Relaxed structures: In0.25Ga0.75As0.75Sb0.25/Al0.5625Ga0.4375As0.375Sb0.625 on InP(001)

Each layer is strained to the substrate's lattice, and an alloy is one quasirandom cell.

A superlattice of the two layers (Al15As24Ga29In4Sb24), relaxed in r2SCAN:
96
Lattice="8.3226 0 0 0 8.3226 0 0 0 35.6794" pbc="T T T"
Ga 4.11 4.176 0.738
Ga 4.254 8.309 0.665
Ga 0.018 4.172 0.83
Ga 8.21 8.311 0.849
As 6.192 4.178 2.108
As 2.1 4.179 2.206
Sb 2.148 8.304 2.2
As 6.153 8.304 2.209
Ga 6.128 2.127 3.503
Ga 2.185 2.174 3.623
Ga 6.132 6.19 3.568
Ga 2.179 6.147 3.692
Sb 8.282 2.055 4.986
As 4.192 2.204 5.019
As 4.193 6.1 5.101
Sb 8.278 6.284 5.091
In 4.235 0.024 6.481
Ga 8.202 0.056 6.629
Ga 4.188 4.108 6.595
In 8.322 4.12 6.777
Sb 2.004 0.081 8.116
As 6.28 0.105 8.124
As 2.223 4.06 8.14
As 6.112 4.062 8.128
Ga 6.222 2.104 9.586
In 6.23 6.231 9.575
Ga 2.101 2.156 9.683
In 2.092 6.151 9.7
As 4.197 2.095 11.022
As 8.285 2.136 11.022
As 4.206 6.226 11.194
As 8.276 6.198 11.2
Ga 4.24 0.041 12.397
Ga 8.223 0.044 12.42
Ga 4.199 4.122 12.483
Ga 8.277 4.124 12.547
As 2.115 4.134 13.842
Sb 2.095 0.028 13.857
As 6.204 0.029 13.856
As 6.2 4.134 13.932
Ga 6.15 6.265 15.242
Ga 6.149 2.059 15.295
Ga 2.174 2.185 15.323
Ga 2.169 6.139 15.268
Sb 0 6.248 16.737
As 4.156 6.245 16.716
Sb 0.003 2.079 16.778
As 4.156 2.083 16.76
Ga 4.178 4.176 18.101
Al 4.078 8.313 18.131
Al 8.301 4.176 18.311
Al 0.113 8.314 18.354
As 2.16 8.311 19.708
Sb 6.192 8.32 19.741
Sb 2.149 4.174 19.76
Sb 6.17 4.167 19.798
Al 2.141 1.949 21.202
Ga 2.144 6.358 21.228
Al 6.2 2.067 21.356
Al 6.204 6.259 21.356
Sb 0.056 2.039 22.804
Sb 0.058 6.286 22.809
Sb 4.118 2.044 22.939
Sb 4.125 6.279 22.94
Ga 0.118 4.162 24.321
Al 0.02 0.004 24.465
Ga 4.042 4.161 24.463
Ga 4.157 0.001 24.559
As 2.049 0.001 25.872
As 6.294 0.001 25.868
As 2.024 4.162 25.865
Sb 6.293 4.164 25.852
Ga 2.004 2.077 27.235
Ga 2.004 6.248 27.236
Al 6.363 1.969 27.333
Al 6.364 6.358 27.332
As 0.055 2.038 28.747
As 0.053 6.288 28.746
Sb 4.133 2.044 28.764
Sb 4.136 6.282 28.762
Al 0.032 4.164 30.037
Al 0.115 0.001 30.19
Ga 4.14 4.164 30.264
Al 4.013 0 30.408
Sb 6.286 0.008 31.748
Sb 6.31 4.154 31.686
Sb 2.018 4.16 31.767
As 2.001 8.318 31.802
Al 2.025 1.975 33.271
Al 6.281 2.109 33.318
Al 6.279 6.214 33.288
Ga 2.022 6.325 33.27
Sb 4.146 2.092 34.824
Sb 4.146 6.231 34.793
Sb 8.314 6.253 34.928
Sb 8.321 2.069 34.955
